Relaxed structures from a DFT study of a single Cu adatom at a B step (with a triangular microfacet), with Ti in every second site of its edge, of Cu(111)

They can include metastable forms and reference structures, such as a clean host or a free molecule. Learned potentials proposed many of the starting structures, and made any amorphous part.

A clean slab (Cu94Ti2, net moment 3.1 μB), relaxed in r2SCAN+rVV10 with the first 48 atoms held:
96
Lattice="10.0709 0 0 0 11.8092 0 0 0 24.2" pbc="T T F"
Cu 0 4.294 2
Cu 2.518 4.294 2
Cu 5.035 4.294 2
Cu 7.553 4.294 2
Cu 1.259 6.441 2.38
Cu 3.777 6.441 2.38
Cu 6.294 6.441 2.38
Cu 8.812 6.441 2.38
Cu 0 8.588 2.759
Cu 2.518 8.588 2.759
Cu 5.035 8.588 2.759
Cu 7.553 8.588 2.759
Cu 1.259 10.736 3.139
Cu 3.777 10.736 3.139
Cu 6.294 10.736 3.139
Cu 8.812 10.736 3.139
Cu 0 1.074 3.518
Cu 2.518 1.074 3.518
Cu 5.035 1.074 3.518
Cu 7.553 1.074 3.518
Cu 1.259 3.221 3.898
Cu 3.777 3.221 3.898
Cu 6.294 3.221 3.898
Cu 8.812 3.221 3.898
Cu 0 5.368 4.277
Cu 2.518 5.368 4.277
Cu 5.035 5.368 4.277
Cu 7.553 5.368 4.277
Cu 1.259 7.515 4.657
Cu 3.777 7.515 4.657
Cu 6.294 7.515 4.657
Cu 8.812 7.515 4.657
Cu 0 9.662 5.037
Cu 2.518 9.662 5.037
Cu 5.035 9.662 5.037
Cu 7.553 9.662 5.037
Cu 1.259 0 5.416
Cu 3.777 0 5.416
Cu 6.294 0 5.416
Cu 8.812 0 5.416
Cu 0 2.147 5.796
Cu 2.518 2.147 5.796
Cu 5.035 2.147 5.796
Cu 7.553 2.147 5.796
Cu 1.259 4.294 6.175
Cu 3.777 4.294 6.175
Cu 6.294 4.294 6.175
Cu 8.812 4.294 6.175
Cu 2.523 6.448 6.544
Cu 5.03 6.448 6.544
Cu 7.558 6.448 6.544
Cu 10.066 6.448 6.544
Cu 1.259 8.592 6.905
Cu 3.777 8.59 6.922
Cu 6.294 8.592 6.905
Cu 8.812 8.59 6.922
Cu 0.003 10.722 7.31
Cu 2.515 10.722 7.31
Cu 5.038 10.722 7.31
Cu 7.551 10.722 7.31
Cu 1.259 1.068 7.677
Cu 3.777 1.062 7.675
Cu 6.294 1.068 7.677
Cu 8.812 1.062 7.675
Cu 2.522 3.218 8.059
Cu 5.031 3.218 8.059
Cu 7.558 3.218 8.059
Cu 10.066 3.218 8.059
Cu 1.259 5.356 8.377
Cu 6.294 5.356 8.377
Cu 3.777 5.413 8.482
Cu 8.812 5.413 8.482
Cu 0.006 7.577 8.833
Cu 2.512 7.577 8.833
Cu 5.041 7.577 8.833
Cu 7.548 7.577 8.833
Cu 1.259 9.675 9.218
Cu 3.777 9.665 9.226
Cu 6.294 9.675 9.218
Cu 8.812 9.665 9.226
Cu 2.522 11.8 9.56
Cu 5.032 11.8 9.56
Cu 7.557 11.8 9.56
Cu 10.067 11.8 9.56
Cu 1.259 2.108 9.925
Cu 3.777 2.121 9.929
Cu 6.294 2.108 9.925
Cu 8.812 2.121 9.929
Cu -0.001 4.237 10.323
Cu 2.518 4.237 10.323
Cu 5.035 4.237 10.323
Cu 7.554 4.237 10.323
Cu 1.259 6.327 10.536
Cu 6.294 6.327 10.536
Ti 3.777 6.535 10.868
Ti 8.812 6.535 10.868

A clean slab (Cu94Ti2), relaxed in PBEsol with the first 48 atoms held:
96
Lattice="10.08 0 0 0 11.8198 0 0 0 24.2218" pbc="T T F"
Cu 0 4.298 2.002
Cu 2.52 4.298 2.002
Cu 5.04 4.298 2.002
Cu 7.56 4.298 2.002
Cu 1.26 6.447 2.382
Cu 3.78 6.447 2.382
Cu 6.3 6.447 2.382
Cu 8.82 6.447 2.382
Cu 0 8.596 2.762
Cu 2.52 8.596 2.762
Cu 5.04 8.596 2.762
Cu 7.56 8.596 2.762
Cu 1.26 10.745 3.142
Cu 3.78 10.745 3.142
Cu 6.3 10.745 3.142
Cu 8.82 10.745 3.142
Cu 0 1.075 3.521
Cu 2.52 1.075 3.521
Cu 5.04 1.075 3.521
Cu 7.56 1.075 3.521
Cu 1.26 3.224 3.901
Cu 3.78 3.224 3.901
Cu 6.3 3.224 3.901
Cu 8.82 3.224 3.901
Cu 0 5.373 4.281
Cu 2.52 5.373 4.281
Cu 5.04 5.373 4.281
Cu 7.56 5.373 4.281
Cu 1.26 7.522 4.661
Cu 3.78 7.522 4.661
Cu 6.3 7.522 4.661
Cu 8.82 7.522 4.661
Cu 0 9.671 5.041
Cu 2.52 9.671 5.041
Cu 5.04 9.671 5.041
Cu 7.56 9.671 5.041
Cu 1.26 0 5.421
Cu 3.78 0 5.421
Cu 6.3 0 5.421
Cu 8.82 0 5.421
Cu 0 2.149 5.801
Cu 2.52 2.149 5.801
Cu 5.04 2.149 5.801
Cu 7.56 2.149 5.801
Cu 1.26 4.298 6.181
Cu 3.78 4.298 6.181
Cu 6.3 4.298 6.181
Cu 8.82 4.298 6.181
Cu 2.525 6.458 6.549
Cu 5.035 6.458 6.549
Cu 7.565 6.458 6.549
Cu 10.075 6.458 6.549
Cu 1.26 8.598 6.918
Cu 3.78 8.598 6.936
Cu 6.3 8.598 6.918
Cu 8.82 8.598 6.936
Cu 0.003 10.735 7.314
Cu 2.517 10.735 7.314
Cu 5.043 10.735 7.314
Cu 7.557 10.735 7.314
Cu 1.26 1.073 7.685
Cu 3.78 1.065 7.682
Cu 6.3 1.073 7.685
Cu 8.82 1.065 7.682
Cu 2.523 3.221 8.065
Cu 5.037 3.221 8.065
Cu 7.563 3.221 8.065
Cu 10.077 3.221 8.065
Cu 1.26 5.37 8.384
Cu 6.3 5.37 8.384
Cu 3.78 5.413 8.471
Cu 8.82 5.413 8.471
Cu 0 7.58 8.865
Cu 2.52 7.58 8.865
Cu 5.04 7.58 8.865
Cu 7.56 7.58 8.865
Cu 1.26 9.69 9.219
Cu 3.78 9.685 9.231
Cu 6.3 9.69 9.219
Cu 8.82 9.685 9.231
Cu 2.524 0 9.566
Cu 5.037 0 9.566
Cu 7.564 0 9.566
Cu 10.076 0 9.566
Cu 1.26 2.122 9.938
Cu 3.78 2.133 9.942
Cu 6.3 2.122 9.938
Cu 8.82 2.133 9.942
Cu 2.526 4.257 10.328
Cu 5.034 4.257 10.328
Cu 7.566 4.257 10.328
Cu 10.074 4.257 10.328
Cu 1.26 6.333 10.569
Cu 6.3 6.333 10.569
Ti 3.78 6.493 10.792
Ti 8.82 6.493 10.792

A clean slab (Cu94Ti2, net moment 2.4 μB), relaxed in RPBE with the first 48 atoms held:
96
Lattice="10.3891 0 0 0 12.1823 0 0 0 24.9647" pbc="T T F"
Cu 0 4.43 2.063
Cu 2.597 4.43 2.063
Cu 5.195 4.43 2.063
Cu 7.792 4.43 2.063
Cu 1.299 6.645 2.455
Cu 3.896 6.645 2.455
Cu 6.493 6.645 2.455
Cu 9.091 6.645 2.455
Cu 0 8.86 2.846
Cu 2.597 8.86 2.846
Cu 5.195 8.86 2.846
Cu 7.792 8.86 2.846
Cu 1.299 11.075 3.238
Cu 3.896 11.075 3.238
Cu 6.493 11.075 3.238
Cu 9.091 11.075 3.238
Cu 0 1.107 3.629
Cu 2.597 1.107 3.629
Cu 5.195 1.107 3.629
Cu 7.792 1.107 3.629
Cu 1.299 3.322 4.021
Cu 3.896 3.322 4.021
Cu 6.493 3.322 4.021
Cu 9.091 3.322 4.021
Cu 0 5.537 4.413
Cu 2.597 5.537 4.413
Cu 5.195 5.537 4.413
Cu 7.792 5.537 4.413
Cu 1.299 7.752 4.804
Cu 3.896 7.752 4.804
Cu 6.493 7.752 4.804
Cu 9.091 7.752 4.804
Cu 0 9.967 5.196
Cu 2.597 9.967 5.196
Cu 5.195 9.967 5.196
Cu 7.792 9.967 5.196
Cu 1.299 0 5.587
Cu 3.896 0 5.587
Cu 6.493 0 5.587
Cu 9.091 0 5.587
Cu 0 2.215 5.979
Cu 2.597 2.215 5.979
Cu 5.195 2.215 5.979
Cu 7.792 2.215 5.979
Cu 1.299 4.43 6.37
Cu 3.896 4.43 6.37
Cu 6.493 4.43 6.37
Cu 9.091 4.43 6.37
Cu 2.601 6.654 6.747
Cu 5.191 6.654 6.747
Cu 7.795 6.654 6.747
Cu 10.386 6.654 6.747
Cu 1.299 8.86 7.126
Cu 3.896 8.859 7.143
Cu 6.493 8.86 7.126
Cu 9.091 8.859 7.143
Cu 0.003 11.065 7.533
Cu 2.595 11.065 7.533
Cu 5.197 11.065 7.533
Cu 7.79 11.065 7.533
Cu 1.299 1.107 7.915
Cu 3.896 1.1 7.914
Cu 6.493 1.107 7.915
Cu 9.091 1.1 7.914
Cu 2.599 3.322 8.31
Cu 5.193 3.322 8.31
Cu 7.794 3.322 8.31
Cu 10.387 3.322 8.31
Cu 1.299 5.536 8.645
Cu 6.493 5.536 8.645
Cu 3.896 5.58 8.726
Cu 9.091 5.58 8.726
Cu 0.001 7.813 9.133
Cu 2.596 7.813 9.133
Cu 5.196 7.813 9.133
Cu 7.791 7.813 9.133
Cu 1.299 9.99 9.491
Cu 3.896 9.979 9.507
Cu 6.493 9.99 9.491
Cu 9.091 9.979 9.507
Cu 2.602 12.181 9.853
Cu 5.191 12.181 9.853
Cu 7.796 12.181 9.853
Cu 10.385 12.181 9.853
Cu 1.299 2.185 10.237
Cu 3.896 2.197 10.241
Cu 6.493 2.185 10.237
Cu 9.091 2.197 10.241
Cu 2.604 4.385 10.649
Cu 5.188 4.385 10.649
Cu 7.799 4.385 10.649
Cu 10.382 4.385 10.649
Cu 1.299 6.525 10.897
Cu 6.493 6.525 10.897
Ti 3.896 6.68 11.115
Ti 9.091 6.68 11.115
